Relaxed surfaces of MnCrP4Li8O8 (P-4)

Miller indices refer to the conventional cell with roughly a = 4.2 Å, c = 14.4 Å. A slab's termination, or an adsorbate's site, needn't be the most stable one. Unless it was free, the lattice is the bulk crystal's, which may come from another functional.

A (101) slab (3 Cr, 24 Li, 3 Mn, 24 O and 12 P atoms, net moment 3 μB), relaxed in r2SCAN with the first 24 atoms held:
66
Lattice="4.2149 0 0 0 14.9599 0 0 0 26.0334" pbc="T T F"
Li 0 0.423 10.805
Li 2.107 9.194 11.184
Li 2.107 2.474 11.407
O 1.223 5.906 11.493
P 0 10.774 11.648
Li 0 4.511 12.005
O 2.985 7.655 12.015
Cr 2.107 11.991 12.005
O 3.338 1.267 12.335
P 2.107 6.526 12.597
O 0.884 3.021 12.843
Li 2.107 14.788 12.827
O 2.992 5.407 13.19
Li 0 8.599 13.206
P 0 1.903 13.436
O 1.23 7.161 13.697
O 0.877 0.773 14.018
Li 2.107 3.917 14.027
Mn 0 11.397 14.027
P 2.107 12.614 14.385
O 3.331 2.523 14.54
Li 0 5.954 14.626
Li 0 14.196 14.849
Li 2.107 8.007 15.228
Li 2.508 10.344 7.019
O 1.432 6.966 7.403
Li 2.006 3.645 7.495
P 0.177 12.01 7.622
O 3.019 8.865 7.948
Li 0.079 5.963 7.975
O 3.169 2.464 8.237
Cr 2.261 12.862 8.229
P 2.187 7.702 8.499
O 0.709 4.215 8.629
Li 2.043 0.99 8.865
Li 0.142 9.721 8.977
O 3.089 6.621 9.192
P 4.084 3.093 9.309
O 1.278 8.308 9.614
O 0.78 1.991 9.887
Li 2.078 5.195 9.95
Mn 0.073 12.574 10.03
O 3.258 3.733 10.444
P 2.162 13.849 10.404
Li 0.033 7.206 10.575
Li 2.138 1.241 15.45
O 1.143 4.702 15.588
P 0.063 9.522 15.633
Cr 2.196 10.802 15.997
Li 4.175 3.25 16.071
O 2.879 6.44 16.144
O 3.387 0.156 16.419
P 1.969 5.341 16.722
O 0.982 1.845 16.823
Li 2.233 13.724 17.03
Li 4.152 7.424 17.132
O 2.808 4.221 17.403
P 0.081 0.772 17.528
Mn 0.166 10.655 17.736
O 1.051 5.97 17.795
Li 2.175 2.486 18.053
O 0.917 14.582 18.089
P 2.299 11.527 18.313
Li 4.129 4.744 18.524
O 3.55 1.522 18.621
Li 0.395 13.099 19.005

A (101) slab (3 Cr, 24 Li, 3 Mn, 24 O and 12 P atoms, net moment 3 μB), relaxed in r2SCAN with the first 28 atoms held:
66
Lattice="4.2149 0 0 0 14.9599 0 0 0 27.7749" pbc="T T F"
P 2.107 7.713 11.446
Li 2.107 1.015 11.676
O 0.884 4.209 11.692
O 2.992 6.595 12.039
Li 0 9.786 12.055
P 0 3.09 12.285
O 1.23 8.349 12.547
O 0.877 1.961 12.868
Li 2.107 5.105 12.877
Mn 0 12.585 12.877
P 2.107 13.801 13.234
O 3.331 3.71 13.389
Li 0 7.142 13.475
Li 0 0.423 13.698
Li 2.107 9.194 14.077
Li 2.107 2.474 14.3
O 1.223 5.906 14.386
P 0 10.774 14.541
Li 0 4.511 14.899
O 2.985 7.655 14.908
Cr 2.107 11.991 14.899
O 3.338 1.267 15.228
P 2.107 6.526 15.49
O 0.884 3.021 15.736
Li 2.107 14.788 15.72
O 2.992 5.407 16.084
Li 0 8.599 16.099
P 0 1.903 16.329
O 3.075 4.091 7.087
Li 1.649 3.03 7.194
O 0.244 6.034 7.963
P 3.859 4.636 8.258
O 0.674 3.542 8.685
Li 1.805 6.093 8.832
P 2.061 0.111 9.314
Li 4.056 7.65 9.288
Mn 4.191 13.968 9.309
Li 4.098 1.859 9.483
O 3.005 4.923 9.532
Li 1.954 3.577 10.227
Li 2.315 10.506 10.188
O 1.221 7.091 10.343
P 0.108 11.896 10.535
O 2.981 8.792 10.757
Li 4.153 5.611 10.901
Cr 2.152 13.179 10.894
O 3.34 2.472 11.181
O 1.231 7.148 16.593
Li 2.049 4.003 16.869
Mn 0.045 11.343 16.894
O 0.869 0.818 17.016
P 2.2 12.641 17.23
O 3.33 2.526 17.434
Li 4.066 6.032 17.543
Li 0.208 14.054 17.594
O 0.91 4.693 18.234
Li 1.996 7.764 18.287
Li 1.951 1.997 18.506
P 4.165 9.508 18.561
Cr 2.08 10.633 18.576
Li 3.917 3.54 18.946
O 2.79 6.084 19.077
P 1.758 4.994 19.511
O 2.357 3.598 19.816
Li 3.778 6.652 20.549
O 0.963 5.548 20.668

A (201) slab (5 Cr, 40 Li, 5 Mn, 40 O and 20 P atoms, net moment 5 μB), relaxed in r2SCAN with the first 46 atoms held:
110
Lattice="4.2149 0 0 0 29.0154 0 0 0 26.1738" pbc="T T F"
Li 2.107 6.182 11.002
Li 0 20.69 11.002
Li 0 8.283 11.31
P 2.107 22.768 11.307
O 0.877 3.067 11.431
Li 2.107 10.399 11.621
Li 0 24.905 11.621
O 3.331 4.873 11.703
O 3.338 17.524 11.78
P 0 12.029 11.86
Cr 2.107 13.283 12.044
O 0.884 19.331 12.039
Mn 0 27.791 12.044
O 2.992 21.743 12.05
P 2.107 0.03 12.229
O 1.23 23.55 12.308
O 1.223 7.186 12.385
Li 0 1.661 12.468
Li 2.107 16.167 12.468
O 2.985 8.991 12.658
Li 2.107 3.776 12.778
P 0 18.306 12.782
Li 0 5.876 13.087
Li 2.107 20.384 13.087
P 2.107 7.954 13.392
Li 0 22.485 13.395
O 0.877 17.269 13.516
Li 0 10.091 13.706
Li 2.107 24.601 13.706
O 3.331 19.074 13.788
O 3.338 2.71 13.866
P 0 26.23 13.945
O 0.884 4.517 14.124
O 2.992 6.929 14.135
Mn 0 12.977 14.129
Cr 2.107 27.485 14.129
P 2.107 14.231 14.314
O 1.23 8.736 14.393
O 1.223 21.387 14.47
Li 2.107 1.353 14.553
Li 0 15.863 14.553
O 2.985 23.193 14.743
P 0 3.493 14.867
Li 2.107 17.977 14.864
Li 2.107 5.57 15.172
Li 0 20.078 15.172
Li 0.065 9.02 7.319
O 3.108 18.585 7.479
Li 2.361 11.264 7.602
Li 1.607 17.64 7.634
P 0.191 12.669 7.758
O 1.197 7.862 8.122
O 0.275 20.624 8.082
Cr 2.261 13.79 8.176
O 2.933 9.646 8.362
P 3.881 19.287 8.574
Li 0.105 6.459 8.93
Li 1.836 20.829 8.923
P 2.09 8.585 9.145
O 0.694 18.256 9.145
Li 4.065 22.462 9.182
O 3.399 3.318 9.648
Li 0.049 10.785 9.561
Li 2.355 25.288 9.606
O 3.025 19.755 9.787
P 0.141 26.799 9.801
O 3.005 7.584 9.86
Li 1.933 2.362 10.047
O 0.856 5.188 9.983
Mn 0.042 13.65 10.041
O 1.245 9.377 10.168
P 2.119 14.924 10.25
Li 4.116 16.697 10.171
Cr 2.215 27.87 10.193
O 1.228 22.013 10.28
O 2.991 23.727 10.463
P 4.202 4.11 10.659
Li 1.971 18.54 10.683
Li 4.082 7.717 15.492
P 2.095 22.15 15.515
O 0.881 2.538 15.717
O 3.331 4.249 15.89
P 0.002 11.288 15.946
Mn 0.099 27.478 15.94
Li 2.015 9.548 15.997
O 3.352 16.9 15.99
Cr 2.146 12.555 16.107
Li 4.051 23.898 16.098
O 2.964 21.076 16.193
O 0.894 18.695 16.299
P 2.237 28.536 16.324
O 0.915 6.497 16.394
O 1.292 22.946 16.524
Li 0.237 0.994 16.605
Li 2.148 15.499 16.571
Li 1.956 3.778 16.98
O 2.805 7.987 17.028
P 4.193 17.696 17.016
Li 3.94 5.418 17.25
Li 2.2 19.809 17.246
P 1.776 6.962 17.604
O 0.82 16.639 17.798
Mn 0.162 12.565 17.923
O 3.294 18.414 18.036
O 2.383 5.626 18.099
P 2.31 13.685 18.33
Li 3.713 8.588 18.535
Li 0.258 15.049 18.592
O 1.012 7.672 18.702
Li 2.208 17.191 18.819

A (102) slab (3 Cr, 24 Li, 3 Mn, 24 O and 12 P atoms, net moment 3 μB), relaxed in r2SCAN with the first 24 atoms held:
66
Lattice="4.2149 0 0 0 16.6462 0 0 0 24.8503" pbc="T T F"
Li 2.107 0.089 10.441
Li 0 4.818 10.774
O 3.338 15.339 11.048
Li 2.107 13.823 11.175
O 1.223 3.397 11.358
Li 0 1.92 11.517
Mn 0 10.243 11.517
Li 2.107 6.662 11.858
O 0.884 0.271 11.967
P 2.107 11.336 12.159
O 2.985 4.967 12.29
P 0 15.688 12.27
P 2.107 3.73 12.58
O 0.877 14.451 12.561
P 0 8.082 12.692
O 2.992 2.501 12.884
Li 0 12.758 12.994
Li 2.107 0.852 13.334
Cr 2.107 9.175 13.334
O 3.331 16.021 13.492
Li 0 5.593 13.674
O 1.23 4.079 13.802
Li 2.107 14.6 14.076
Li 0 2.683 14.409
O 3.37 0.788 7.394
Li 0.086 7.135 7.427
Li 1.9 16.418 7.437
O 1.164 5.678 7.667
Li 0.063 4.087 7.86
O 0.764 2.495 8.349
Mn 0.058 12.369 8.371
P 4.157 1.224 8.618
O 2.924 7.179 8.613
Li 2.317 8.93 8.566
P 2.155 13.409 8.627
P 2.064 5.905 8.891
O 0.883 0.025 8.976
P 0.172 10.076 9.07
O 2.966 4.697 9.15
Li 4.168 15.068 9.327
Li 2.075 2.953 9.626
Cr 2.196 11.293 9.756
O 3.275 1.512 9.869
O 1.223 6.239 10.146
Li 0.008 7.712 10.121
Li 2.107 11.685 14.75
O 3.326 13.162 14.713
O 1.17 1.261 14.978
Mn 0.095 8.096 15.099
Li 4.184 16.468 15.226
Li 2.063 4.362 15.525
O 0.856 14.704 15.704
P 2.254 9.297 15.781
O 2.99 2.752 15.876
P 4.165 13.499 15.968
P 2.049 1.554 16.232
P 0.044 5.999 16.345
Li 0.196 10.458 16.331
O 0.803 12.221 16.259
O 2.871 0.279 16.498
Cr 2.166 7.052 16.634
Li 2.168 15.338 16.988
O 3.265 13.74 17.19
Li 4.013 3.026 17.419
O 1.256 1.983 17.452
Li 2.16 12.32 17.466

A (001) slab (2 Cr, 16 Li, 2 Mn, 16 O and 8 P atoms, net moment 2 μB), relaxed in r2SCAN with the first 20 atoms held:
44
Lattice="4.2149 0 0 0 8.4299 0 0 0 28.6318" pbc="T T F"
Li 0 0 11.4
Li 2.107 2.107 11.4
Li 0 4.215 11.4
Li 2.107 6.322 11.4
O 1.223 0.884 12.594
O 2.992 3.331 12.594
O 1.223 5.099 12.594
O 2.992 7.545 12.594
P 2.107 0 13.5
Li 0 2.107 13.523
P 2.107 4.215 13.5
Li 0 6.322 13.523
O 2.985 0.877 14.42
O 1.23 3.338 14.42
O 2.985 5.092 14.42
O 1.23 7.553 14.42
Li 0 0 15.66
Li 2.107 2.107 15.662
Li 0 4.215 15.66
Li 2.107 6.322 15.662
Li 0 0 7.475
Li 0 4.215 7.475
O 0.879 1.22 8.395
O 3.336 2.995 8.395
O 0.879 5.435 8.395
O 3.336 7.21 8.395
Li 2.107 0 9.324
P 0 2.107 9.3
Li 2.107 4.215 9.324
P 0 6.322 9.3
O 3.33 1.229 10.217
O 0.885 2.986 10.217
O 3.33 5.444 10.217
O 0.885 7.201 10.217
P 0 2.107 17.324
P 0 6.322 17.324
Cr 2.107 2.107 18.533
Cr 2.107 6.322 18.533
Mn 0 0 18.649
Mn 0 4.215 18.649
P 2.107 0 19.884
P 2.107 4.215 19.884
Li 2.107 2.107 21.141
Li 2.107 6.322 21.141
